Relaxed structures from a DFT study of these cases:
- the reaction Hf* + F* + HCOOH(g) → Hf(HCOO)* + HF(g) at a top Hf atom (originally bonded to already come out onto the surface, 6.3 Å from its site, and has 6 F) on fluorinated monoclinic HfO2(-111), with 18.3 F per nm²
- the reaction Hf(HCOO)* + 3 F* → Hf vacancy + HfF3(HCOO)(g) at a top Hf atom (originally bonded to already come out onto the surface, 6.3 Å from its site, and has 6 F) on fluorinated monoclinic HfO2(-111), with 18.3 F per nm²
- the reaction Hf* + 4 F* → Hf vacancy + HfF4(g) at a top Hf atom (originally bonded to already come out onto the surface, 6.3 Å from its site, and has 6 F) on fluorinated monoclinic HfO2(-111), with 18.3 F per nm²
- the reaction Hf* + 4 F* + HCOOH(g) → Hf vacancy + HfF3(HCOO)(g) + HF(g) at a top Hf atom (originally bonded to already come out onto the surface, 6.3 Å from its site, and has 6 F) on fluorinated monoclinic HfO2(-111), with 18.3 F per nm²
- a top Hf atom (originally bonded to already come out onto the surface, 6.3 Å from its site, and has 6 F) carrying 1 HCOO (the surface has 1 F fewer) on fluorinated monoclinic HfO2(-111), with 18.3 F per nm²

They can include metastable forms and reference structures, such as a clean host or a free molecule. Learned potentials proposed many of the starting structures, and made any amorphous part.

A slab (CF47HHf36O50), relaxed in r2SCAN+rVV10 with the first 48 atoms held:
135
Lattice="11.8704 0 0 -4.9449 11.0328 0 0 0 30" pbc="T T F"
F 9.338 1.95 6.002
F 3.736 5.632 6
F -1.868 9.308 6
F 6.496 1.331 6.55
F 0.893 5.012 6.549
F 7.156 8.689 6.55
F 2.478 2.904 6.79
F 8.741 6.584 6.793
F 3.136 10.257 6.793
F -0.059 2.375 6.91
F 6.208 6.051 6.912
F 0.603 9.726 6.913
F 7.902 3.656 7.112
F 2.297 7.333 7.113
F -3.308 11.009 7.113
F 10.588 0.273 7.436
F 4.982 3.952 7.436
F -0.624 7.63 7.437
O 4.238 0.622 7.831
Hf 9.644 2.478 7.787
O -1.368 4.301 7.831
Hf 4.039 6.155 7.787
O 4.898 7.978 7.832
Hf -1.566 9.832 7.787
Hf 6.326 0.195 8.047
Hf 0.721 3.875 8.045
Hf 6.986 7.552 8.046
Hf 3.796 2.488 8.232
Hf -1.809 6.166 8.234
Hf 4.457 9.844 8.233
F 8.348 0.873 8.5
F 2.743 4.551 8.499
F -2.862 8.229 8.502
Hf 0.484 0.349 8.714
Hf 6.749 4.027 8.713
Hf 1.143 7.705 8.713
F 1.806 2.053 8.871
O 5.873 2.157 8.941
F 8.072 5.729 8.873
O 0.267 5.835 8.941
F 2.467 9.407 8.875
O 6.533 9.512 8.942
O -0.677 2.062 9.205
O 5.588 5.74 9.205
O -0.017 9.419 9.206
O 8.494 3.226 9.455
O 2.889 6.904 9.455
O -2.716 10.583 9.456
O 3.806 2.895 10.168
O -1.791 6.596 10.18
O 4.468 10.294 10.187
O 6.594 0.144 10.466
O 1.025 3.883 10.487
O 7.248 7.586 10.493
O 0.213 0.255 10.818
O 6.463 3.944 10.801
O 0.886 7.604 10.822
Hf 5.542 1.941 11.055
Hf -0.118 5.652 11.109
Hf 6.136 9.352 11.124
O -1.382 4.096 11.219
O 4.221 0.401 11.287
Hf -0.278 2.317 11.294
Hf 5.972 5.996 11.281
O 4.846 7.782 11.274
Hf 0.366 9.659 11.291
Hf 8.526 3.459 11.512
O 4.012 5.342 11.54
Hf 2.927 7.133 11.495
O -1.591 9.042 11.502
Hf -2.68 10.824 11.509
O 9.681 1.69 11.581
Hf 2.759 3.76 11.705
Hf -2.862 7.5 11.719
Hf 8.358 0.154 11.776
O 8.008 5.549 11.939
O 1.763 1.834 12.021
O 2.435 9.204 12.024
O 7.279 1.897 12.149
O 1.613 5.559 12.368
O -3.969 9.281 12.354
O 4.484 2.777 12.63
O -1.122 6.593 12.687
O 5.051 10.206 12.699
O 5.979 6.27 13.325
O -0.184 2.682 13.358
O 0.354 9.792 13.377
O 2.663 0.028 13.605
O 9.077 3.921 13.551
O 3.179 7.256 13.612
O -3.233 7.317 13.842
F 0.139 0.119 13.948
O 2.456 3.578 13.858
F 6.534 3.724 13.878
Hf 7.72 5.438 14.019
O 2.975 10.947 14.013
Hf 1.521 1.751 14.134
Hf 2.129 9.077 14.065
F 6.207 8.555 14.329
F -0.098 5.038 14.436
Hf 4.626 3.238 14.536
F 0.793 7.362 14.525
F 5.697 1.142 14.561
Hf 2.095 5.544 14.566
Hf -1.284 6.934 14.669
Hf 5.092 10.637 14.687
O 9.678 1.528 14.806
Hf -3.7 9.292 14.756
Hf -1.421 3.334 14.905
O 4.124 5.086 14.905
O -1.601 8.846 15.034
Hf -0.76 10.654 15.042
Hf 4.891 6.963 15.086
F 3.97 8.95 15.212
F 3.382 1.8 15.346
F 9.289 5.513 15.429
Hf 7.575 1.418 15.672
F 0.355 2.23 15.717
F 6.61 5.788 15.677
F 1.179 9.779 15.723
F -2.97 10.875 15.848
F 2.868 6.895 15.968
F 6.521 10.175 16.028
F 5.899 2.939 16.075
F 8.463 3.182 16.072
F 1.702 4.62 16.204
F 8.088 8.111 16.243
F 3.893 11.016 16.423
O -0.575 6.4 16.609
O -0.97 4.194 16.822
F 5.285 7.512 16.849
F -0.616 11.002 16.895
C -0.612 5.313 17.263
F 6.889 1.037 17.36
H -0.309 5.366 18.313

A slab (CF47HHf36O50), relaxed in r2SCAN+rVV10 with the first 48 atoms held:
135
Lattice="11.8704 0 0 -4.9449 11.0328 0 0 0 30" pbc="T T F"
F 9.338 1.95 6.002
F 3.736 5.632 6
F -1.868 9.308 6
F 6.496 1.331 6.55
F 0.893 5.012 6.549
F 7.156 8.689 6.55
F 2.478 2.904 6.79
F 8.741 6.584 6.793
F 3.136 10.257 6.793
F -0.059 2.375 6.91
F 6.208 6.051 6.912
F 0.603 9.726 6.913
F 7.902 3.656 7.112
F 2.297 7.333 7.113
F -3.308 11.009 7.113
F 10.588 0.273 7.436
F 4.982 3.952 7.436
F -0.624 7.63 7.437
O 4.238 0.622 7.831
Hf 9.644 2.478 7.787
O -1.368 4.301 7.831
Hf 4.039 6.155 7.787
O 4.898 7.978 7.832
Hf -1.566 9.832 7.787
Hf 6.326 0.195 8.047
Hf 0.721 3.875 8.045
Hf 6.986 7.552 8.046
Hf 3.796 2.488 8.232
Hf -1.809 6.166 8.234
Hf 4.457 9.844 8.233
F 8.348 0.873 8.5
F 2.743 4.551 8.499
F -2.862 8.229 8.502
Hf 0.484 0.349 8.714
Hf 6.749 4.027 8.713
Hf 1.143 7.705 8.713
F 1.806 2.053 8.871
O 5.873 2.157 8.941
F 8.072 5.729 8.873
O 0.267 5.835 8.941
F 2.467 9.407 8.875
O 6.533 9.512 8.942
O -0.677 2.062 9.205
O 5.588 5.74 9.205
O -0.017 9.419 9.206
O 8.494 3.226 9.455
O 2.889 6.904 9.455
O -2.716 10.583 9.456
O 3.804 2.905 10.156
O -1.796 6.593 10.175
O 4.467 10.276 10.206
O 6.585 0.142 10.47
O 1.022 3.87 10.474
O 7.256 7.596 10.517
O 0.226 0.257 10.813
O 6.46 3.953 10.799
O 0.871 7.6 10.814
Hf 5.546 1.946 11.055
Hf -0.109 5.641 11.088
O -1.372 4.084 11.221
Hf 6.123 9.375 11.167
O 4.205 0.41 11.279
Hf -0.302 2.304 11.283
Hf 5.981 6.011 11.301
O 4.848 7.793 11.278
Hf 0.371 9.664 11.28
Hf 8.517 3.462 11.509
Hf 2.927 7.14 11.493
O -1.586 9.043 11.535
Hf -2.671 10.826 11.502
O 9.664 1.689 11.555
O 4.029 5.349 11.56
Hf 2.763 3.773 11.682
Hf -2.867 7.481 11.715
Hf 8.363 0.148 11.812
O 1.733 1.843 12.044
O 8.005 5.543 11.967
O 2.405 9.174 12.008
O 7.28 1.909 12.128
O 1.628 5.554 12.345
O -3.953 9.303 12.391
O 4.431 2.789 12.589
O -1.138 6.544 12.644
O 5.167 10.293 12.759
O 6.042 6.379 13.344
O -0.314 2.492 13.406
O 0.398 9.957 13.369
O 9.098 3.906 13.525
O 3.228 7.289 13.596
O 2.631 0.02 13.671
F 6.422 3.817 13.84
O 2.437 3.578 13.861
O -3.206 7.311 13.852
O 3.011 10.884 13.898
Hf 1.483 1.773 14.123
Hf 7.722 5.4 14.072
Hf 2.164 9.084 14.073
F 0.801 7.313 14.291
F 0.198 0.039 14.403
F 5.683 1.334 14.38
F -0.084 4.963 14.399
Hf 4.551 3.248 14.496
Hf 2.102 5.566 14.56
Hf -1.228 6.895 14.607
F 6.274 8.683 14.567
Hf -3.507 9.281 14.654
Hf 4.962 10.72 14.829
Hf 10.377 3.302 14.941
O 4.127 5.136 14.866
O -1.455 8.825 14.859
Hf -0.612 10.687 15.016
Hf 4.917 7.01 15.081
O 9.457 1.587 15.256
F 3.956 8.957 15.255
F 3.364 1.772 15.366
F 9.327 5.55 15.423
F 0.386 2.31 15.734
F 6.635 5.876 15.703
F 0.971 9.411 15.712
F 8.125 3.522 15.819
F 2.761 6.96 15.922
Hf 7.33 1.645 16.141
F -2.51 10.636 16.051
F 5.683 3.032 16.191
F 1.742 4.621 16.196
F -3.714 8.299 16.269
F 3.183 10.892 16.427
O -0.478 6.38 16.544
F 5.905 10.422 16.469
F 5.448 0.542 16.573
O -1.011 4.208 16.818
F 5.149 7.393 16.915
C -0.577 5.314 17.226
F 7.552 1.97 17.951
H -0.262 5.37 18.272

A slab (CF47HHf36O50), relaxed in r2SCAN+rVV10 with the first 48 atoms held:
135
Lattice="11.8704 0 0 -4.9449 11.0328 0 0 0 30" pbc="T T F"
F 9.338 1.95 6.002
F 3.736 5.632 6
F -1.868 9.308 6
F 6.496 1.331 6.55
F 0.893 5.012 6.549
F 7.156 8.689 6.55
F 2.478 2.904 6.79
F 8.741 6.584 6.793
F 3.136 10.257 6.793
F -0.059 2.375 6.91
F 6.208 6.051 6.912
F 0.603 9.726 6.913
F 7.902 3.656 7.112
F 2.297 7.333 7.113
F -3.308 11.009 7.113
F 10.588 0.273 7.436
F 4.982 3.952 7.436
F -0.624 7.63 7.437
O 4.238 0.622 7.831
Hf 9.644 2.478 7.787
O -1.368 4.301 7.831
Hf 4.039 6.155 7.787
O 4.898 7.978 7.832
Hf -1.566 9.832 7.787
Hf 6.326 0.195 8.047
Hf 0.721 3.875 8.045
Hf 6.986 7.552 8.046
Hf 3.796 2.488 8.232
Hf -1.809 6.166 8.234
Hf 4.457 9.844 8.233
F 8.348 0.873 8.5
F 2.743 4.551 8.499
F -2.862 8.229 8.502
Hf 0.484 0.349 8.714
Hf 6.749 4.027 8.713
Hf 1.143 7.705 8.713
F 1.806 2.053 8.871
O 5.873 2.157 8.941
F 8.072 5.729 8.873
O 0.267 5.835 8.941
F 2.467 9.407 8.875
O 6.533 9.512 8.942
O -0.677 2.062 9.205
O 5.588 5.74 9.205
O -0.017 9.419 9.206
O 8.494 3.226 9.455
O 2.889 6.904 9.455
O -2.716 10.583 9.456
O 3.8 2.929 10.195
O -1.788 6.596 10.167
O 4.477 10.293 10.166
O 6.592 0.228 10.487
O 1.001 3.823 10.487
O 7.288 7.564 10.479
O 0.226 0.264 10.82
O 6.481 3.934 10.814
O 0.862 7.622 10.807
Hf 5.488 1.996 11.117
Hf -0.077 5.637 11.089
Hf 6.14 9.328 11.099
O -1.389 4.083 11.247
O 4.876 7.764 11.198
O 4.2 0.434 11.281
Hf -0.279 2.312 11.305
Hf 5.987 6 11.277
Hf 0.381 9.674 11.273
Hf 8.539 3.469 11.492
Hf 2.922 7.133 11.519
O -1.577 9.036 11.546
Hf -2.677 10.825 11.495
O 9.647 1.686 11.56
O 4.069 5.358 11.581
Hf 8.353 0.131 11.721
Hf -2.834 7.464 11.701
Hf 2.744 3.825 11.784
O 8.047 5.526 11.98
O 2.408 9.223 11.953
O 1.764 1.836 12.088
O 1.667 5.576 12.186
O 7.255 1.93 12.34
O -3.984 9.253 12.34
O 5.06 10.179 12.643
O 4.416 2.871 12.711
O -1.146 6.46 12.66
O 6.094 6.357 13.329
O 0.41 9.928 13.321
O -0.244 2.65 13.394
O 8.933 3.731 13.592
O 3.43 7.556 13.557
O -2.338 10.947 13.595
O -3.166 7.335 13.867
O 3.02 11.002 13.867
F 0.045 0.092 13.953
O 2.339 3.578 14.046
F 6.449 3.807 13.966
F 0.833 7.463 14.009
Hf 2.161 9.09 14.049
Hf 7.807 5.487 14.069
Hf 1.477 1.663 14.158
F 5.608 1.24 14.319
F 6.17 8.727 14.464
Hf -1.084 7.063 14.601
Hf -3.608 9.343 14.582
Hf 5.002 10.65 14.639
Hf 7.576 1.96 14.741
Hf 4.488 3.299 14.677
F 0.137 4.971 14.671
O 9.657 1.562 14.909
O 4.064 5.211 14.867
Hf 4.875 7.027 14.918
Hf -1.398 3.365 14.954
O -1.6 8.928 14.997
Hf -0.65 10.68 14.974
F 3.383 1.624 15.197
F -2.248 5.473 15.281
F 3.813 9.151 15.435
Hf 2.034 5.005 15.585
F 6.706 5.915 15.674
F 1.065 9.592 15.681
F 1.645 0.014 15.755
F 0.442 2.431 15.751
F 8.39 3.451 15.913
F 2.46 6.872 15.92
F 5.894 2.849 16.039
F 7.981 8.412 16.217
F 7.509 0.814 16.257
F -0.25 6.827 16.333
F 5.985 10.534 16.28
F 3.188 3.649 16.496
F 4.935 7.298 16.795
F -0.614 11.018 16.837
O -1.105 3.942 17.004
O 0.989 4.662 17.321
C -0.172 4.357 17.722
H -0.362 4.469 18.793

A slab (CF47HHf36O50), relaxed in r2SCAN+rVV10 with the first 48 atoms held:
135
Lattice="11.8704 0 0 -4.9449 11.0328 0 0 0 30" pbc="T T F"
F 9.338 1.95 6.002
F 3.736 5.632 6
F -1.868 9.308 6
F 6.496 1.331 6.55
F 0.893 5.012 6.549
F 7.156 8.689 6.55
F 2.478 2.904 6.79
F 8.741 6.584 6.793
F 3.136 10.257 6.793
F -0.059 2.375 6.91
F 6.208 6.051 6.912
F 0.603 9.726 6.913
F 7.902 3.656 7.112
F 2.297 7.333 7.113
F -3.308 11.009 7.113
F 10.588 0.273 7.436
F 4.982 3.952 7.436
F -0.624 7.63 7.437
O 4.238 0.622 7.831
Hf 9.644 2.478 7.787
O -1.368 4.301 7.831
Hf 4.039 6.155 7.787
O 4.898 7.978 7.832
Hf -1.566 9.832 7.787
Hf 6.326 0.195 8.047
Hf 0.721 3.875 8.045
Hf 6.986 7.552 8.046
Hf 3.796 2.488 8.232
Hf -1.809 6.166 8.234
Hf 4.457 9.844 8.233
F 8.348 0.873 8.5
F 2.743 4.551 8.499
F -2.862 8.229 8.502
Hf 0.484 0.349 8.714
Hf 6.749 4.027 8.713
Hf 1.143 7.705 8.713
F 1.806 2.053 8.871
O 5.873 2.157 8.941
F 8.072 5.729 8.873
O 0.267 5.835 8.941
F 2.467 9.407 8.875
O 6.533 9.512 8.942
O -0.677 2.062 9.205
O 5.588 5.74 9.205
O -0.017 9.419 9.206
O 8.494 3.226 9.455
O 2.889 6.904 9.455
O -2.716 10.583 9.456
O 3.805 2.931 10.193
O -1.791 6.585 10.165
O 4.471 10.282 10.176
O 6.589 0.232 10.499
O 0.997 3.825 10.469
O 7.286 7.563 10.477
O 0.226 0.254 10.822
O 6.475 3.927 10.817
O 0.861 7.622 10.805
Hf 5.483 1.992 11.126
Hf -0.065 5.628 11.061
Hf 6.139 9.333 11.111
O 4.879 7.769 11.211
O 4.192 0.428 11.285
Hf -0.293 2.307 11.281
O -1.386 4.084 11.257
Hf 5.986 5.999 11.287
Hf 0.374 9.673 11.289
O 9.628 1.688 11.521
Hf 8.531 3.467 11.493
Hf 2.922 7.145 11.525
O -1.588 9.024 11.534
Hf -2.677 10.805 11.496
O 4.071 5.365 11.58
Hf 8.354 0.13 11.737
Hf -2.85 7.451 11.694
Hf 2.75 3.834 11.77
O 1.763 1.845 12.045
O 8.038 5.517 11.983
O 2.397 9.23 11.957
O 1.67 5.576 12.169
O 7.249 1.924 12.362
O -3.987 9.235 12.358
O -1.125 6.467 12.634
O 4.387 2.859 12.718
O 5.106 10.229 12.668
O 6.1 6.355 13.343
O 0.372 9.908 13.343
O -0.295 2.523 13.368
O 8.958 3.748 13.58
O 3.446 7.599 13.556
O -2.364 10.944 13.6
O -3.144 7.279 13.847
O 3.008 10.984 13.874
O 2.289 3.592 14.028
F 6.429 3.776 13.962
F 0.907 7.385 13.956
Hf 1.479 1.683 14.079
Hf 7.793 5.457 14.094
Hf 2.136 9.101 14.06
F 0.127 0.016 14.186
F 5.538 1.199 14.342
F 0.083 4.833 14.522
Hf -1.021 6.958 14.543
F 6.164 8.709 14.492
Hf -3.574 9.236 14.61
Hf 4.437 3.299 14.688
Hf 5.006 10.616 14.687
Hf 7.508 1.915 14.763
O 4.012 5.21 14.776
O 9.596 1.521 14.937
Hf -1.428 3.294 14.939
Hf 4.853 7.004 14.938
O -1.531 8.795 14.98
Hf -0.725 10.64 15.053
F 3.305 1.635 15.232
F -2.23 5.472 15.334
F 3.777 9.164 15.469
Hf 1.947 5.089 15.551
F 0.415 2.297 15.713
F 6.652 5.809 15.683
F 1.009 9.491 15.698
F 8.344 3.445 15.877
F -2.907 10.693 15.907
F 5.851 2.841 16.041
F 2.655 6.872 15.973
F 0.154 6.555 16.135
F 7.976 8.236 16.197
F 7.434 0.774 16.274
F 5.939 10.521 16.362
F 3.151 3.739 16.454
F 4.52 0.122 16.849
F 5.062 7.381 16.786
O -1.119 3.823 16.984
O 0.991 4.49 17.292
C -0.151 4.149 17.706
H -0.297 4.139 18.79

A slab (CF47HHf36O50), relaxed in r2SCAN+rVV10 with the first 48 atoms held:
135
Lattice="11.8704 0 0 -4.9449 11.0328 0 0 0 30" pbc="T T F"
F 9.338 1.95 6.002
F 3.736 5.632 6
F -1.868 9.308 6
F 6.496 1.331 6.55
F 0.893 5.012 6.549
F 7.156 8.689 6.55
F 2.478 2.904 6.79
F 8.741 6.584 6.793
F 3.136 10.257 6.793
F -0.059 2.375 6.91
F 6.208 6.051 6.912
F 0.603 9.726 6.913
F 7.902 3.656 7.112
F 2.297 7.333 7.113
F -3.308 11.009 7.113
F 10.588 0.273 7.436
F 4.982 3.952 7.436
F -0.624 7.63 7.437
O 4.238 0.622 7.831
Hf 9.644 2.478 7.787
O -1.368 4.301 7.831
Hf 4.039 6.155 7.787
O 4.898 7.978 7.832
Hf -1.566 9.832 7.787
Hf 6.326 0.195 8.047
Hf 0.721 3.875 8.045
Hf 6.986 7.552 8.046
Hf 3.796 2.488 8.232
Hf -1.809 6.166 8.234
Hf 4.457 9.844 8.233
F 8.348 0.873 8.5
F 2.743 4.551 8.499
F -2.862 8.229 8.502
Hf 0.484 0.349 8.714
Hf 6.749 4.027 8.713
Hf 1.143 7.705 8.713
F 1.806 2.053 8.871
O 5.873 2.157 8.941
F 8.072 5.729 8.873
O 0.267 5.835 8.941
F 2.467 9.407 8.875
O 6.533 9.512 8.942
O -0.677 2.062 9.205
O 5.588 5.74 9.205
O -0.017 9.419 9.206
O 8.494 3.226 9.455
O 2.889 6.904 9.455
O -2.716 10.583 9.456
O 3.785 2.896 10.189
O -1.798 6.599 10.166
O 4.487 10.284 10.175
O 6.59 0.209 10.487
O 0.988 3.805 10.485
O 7.289 7.57 10.493
O 0.232 0.27 10.797
O 6.48 3.932 10.819
O 0.858 7.634 10.805
Hf 5.474 1.991 11.096
Hf -0.08 5.641 11.086
Hf 6.148 9.318 11.095
Hf -0.294 2.297 11.239
O 4.888 7.765 11.202
O 4.191 0.422 11.312
O -1.381 4.081 11.281
Hf 5.981 5.991 11.319
Hf 0.39 9.664 11.292
Hf 8.542 3.511 11.512
Hf 2.928 7.127 11.515
Hf -2.672 10.835 11.491
O 9.639 1.689 11.564
O 4.064 5.339 11.561
O -1.58 9.058 11.599
Hf 8.37 0.102 11.724
Hf -2.856 7.458 11.723
Hf 2.749 3.823 11.798
O 8.022 5.549 12.011
O 2.445 9.209 11.959
O 1.742 1.805 12.139
O 1.668 5.588 12.134
O 7.23 1.895 12.306
O -3.981 9.307 12.331
O -1.185 6.501 12.619
O 4.435 2.843 12.68
O 5.166 10.213 12.681
F -0.273 2.541 13.326
O 0.509 10.007 13.328
O 5.977 6.276 13.381
O 3.462 7.498 13.524
O 8.729 3.655 13.572
O -2.343 10.937 13.828
O 2.404 3.661 13.946
O -3.229 7.323 13.876
O 3.119 11.013 13.857
F 0.783 7.538 13.963
Hf 7.69 5.354 14.14
Hf 2.228 9.047 14.065
Hf 1.409 1.732 14.214
O 6.378 3.735 14.32
F 0.091 5.026 14.268
Hf 7.687 2.098 14.391
O 0.189 0.125 14.541
F 5.546 1.301 14.48
Hf -3.535 9.299 14.502
Hf -1.113 6.815 14.574
F 9.715 1.623 14.739
Hf 4.494 3.254 14.662
F 6.222 8.717 14.685
Hf 5.16 10.669 14.668
Hf 4.769 6.909 15.048
O -1.503 8.778 14.992
Hf -0.585 10.579 14.982
O 3.954 5.077 15.262
F 3.234 1.699 15.374
F -2.444 5.526 15.404
F 3.899 9.143 15.367
Hf 1.772 5.099 15.484
F 0.833 2.913 15.728
F 2.513 6.998 15.74
F 1.15 9.585 15.714
F 6.681 6.083 15.75
F 7.29 0.968 16.131
F 8.076 3.249 16.142
F 0.118 6.347 16.19
F -3.741 9.408 16.389
F 5.394 2.825 16.62
O 9.971 0.013 16.752
F -0.712 10.923 16.846
F 4.913 7.439 16.872
F 2.042 4.545 17.247
Hf 7.067 2.272 17.774
C 9.827 0.555 17.875
O 8.918 1.366 18.195
H 10.558 0.302 18.651
F 7.296 3.851 18.772
F 6.1 1.136 18.919

A slab (CF47HHf36O50), relaxed in r2SCAN+rVV10 with the first 48 atoms held:
135
Lattice="11.8704 0 0 -4.9449 11.0328 0 0 0 30" pbc="T T F"
F 9.338 1.95 6.002
F 3.736 5.632 6
F -1.868 9.308 6
F 6.496 1.331 6.55
F 0.893 5.012 6.549
F 7.156 8.689 6.55
F 2.478 2.904 6.79
F 8.741 6.584 6.793
F 3.136 10.257 6.793
F -0.059 2.375 6.91
F 6.208 6.051 6.912
F 0.603 9.726 6.913
F 7.902 3.656 7.112
F 2.297 7.333 7.113
F -3.308 11.009 7.113
F 10.588 0.273 7.436
F 4.982 3.952 7.436
F -0.624 7.63 7.437
O 4.238 0.622 7.831
Hf 9.644 2.478 7.787
O -1.368 4.301 7.831
Hf 4.039 6.155 7.787
O 4.898 7.978 7.832
Hf -1.566 9.832 7.787
Hf 6.326 0.195 8.047
Hf 0.721 3.875 8.045
Hf 6.986 7.552 8.046
Hf 3.796 2.488 8.232
Hf -1.809 6.166 8.234
Hf 4.457 9.844 8.233
F 8.348 0.873 8.5
F 2.743 4.551 8.499
F -2.862 8.229 8.502
Hf 0.484 0.349 8.714
Hf 6.749 4.027 8.713
Hf 1.143 7.705 8.713
F 1.806 2.053 8.871
O 5.873 2.157 8.941
F 8.072 5.729 8.873
O 0.267 5.835 8.941
F 2.467 9.407 8.875
O 6.533 9.512 8.942
O -0.677 2.062 9.205
O 5.588 5.74 9.205
O -0.017 9.419 9.206
O 8.494 3.226 9.455
O 2.889 6.904 9.455
O -2.716 10.583 9.456
O 3.785 2.898 10.191
O -1.792 6.595 10.167
O 4.486 10.288 10.168
O 6.585 0.209 10.488
O 0.995 3.83 10.487
O 7.28 7.564 10.482
O 0.22 0.264 10.796
O 6.477 3.934 10.819
O 0.867 7.624 10.81
Hf 5.466 1.998 11.104
Hf -0.077 5.645 11.094
Hf 6.146 9.316 11.089
Hf -0.28 2.296 11.247
O 4.877 7.763 11.197
O 4.2 0.422 11.331
O -1.374 4.086 11.286
Hf 5.977 5.991 11.314
Hf 0.387 9.661 11.294
Hf 8.549 3.514 11.505
Hf 2.932 7.124 11.515
Hf -2.678 10.849 11.49
O 9.649 1.69 11.578
O 4.052 5.337 11.562
O -1.578 9.061 11.587
Hf 8.369 0.106 11.712
Hf -2.855 7.462 11.712
Hf 2.736 3.803 11.806
O 8.03 5.551 11.996
O 2.45 9.208 11.963
O 1.747 1.813 12.09
O 1.659 5.582 12.221
O 7.229 1.904 12.293
O -3.97 9.296 12.302
O -1.165 6.534 12.622
O 4.409 2.851 12.701
O 5.13 10.181 12.664
F -0.239 2.565 13.324
O 0.5 9.938 13.342
O 6.009 6.328 13.363
O 3.431 7.466 13.54
O 8.719 3.666 13.562
O -2.321 10.946 13.822
O 3.107 11.029 13.847
O -3.228 7.326 13.867
O 2.341 3.656 13.983
F 0.866 7.427 14.013
Hf 7.685 5.355 14.127
Hf 2.25 9.072 14.071
O 0.188 0.062 14.346
Hf 1.413 1.712 14.261
O 6.356 3.75 14.292
F 0 4.993 14.306
Hf 7.664 2.112 14.372
F 5.548 1.304 14.457
Hf -3.524 9.314 14.47
Hf -1.161 6.831 14.584
Hf 5.183 10.723 14.633
F 9.705 1.656 14.699
Hf 4.464 3.306 14.683
F 6.257 8.718 14.675
Hf 4.848 7.006 15.048
O -1.498 8.791 14.985
Hf -0.578 10.599 14.992
O 3.983 5.188 15.114
Hf 1.827 5.461 15.104
F 3.972 9.177 15.328
F 3.274 1.703 15.371
F -2.473 5.545 15.422
F 6.693 6.085 15.746
F 1.176 9.62 15.714
F 2.627 7.198 15.828
F 0.628 2.25 15.906
F 7.289 1.009 16.125
F 8.064 3.299 16.105
F 0.143 6.498 16.134
F -3.732 9.529 16.35
F 5.4 2.876 16.611
O 10.011 0.089 16.709
F 1.856 4.477 16.687
F 5.005 7.478 16.887
F -0.726 10.899 16.858
C 9.959 0.768 17.764
Hf 7.104 2.332 17.758
O 8.999 1.502 18.12
H 10.817 0.712 18.444
F 7.276 3.924 18.748
F 6.179 1.165 18.905
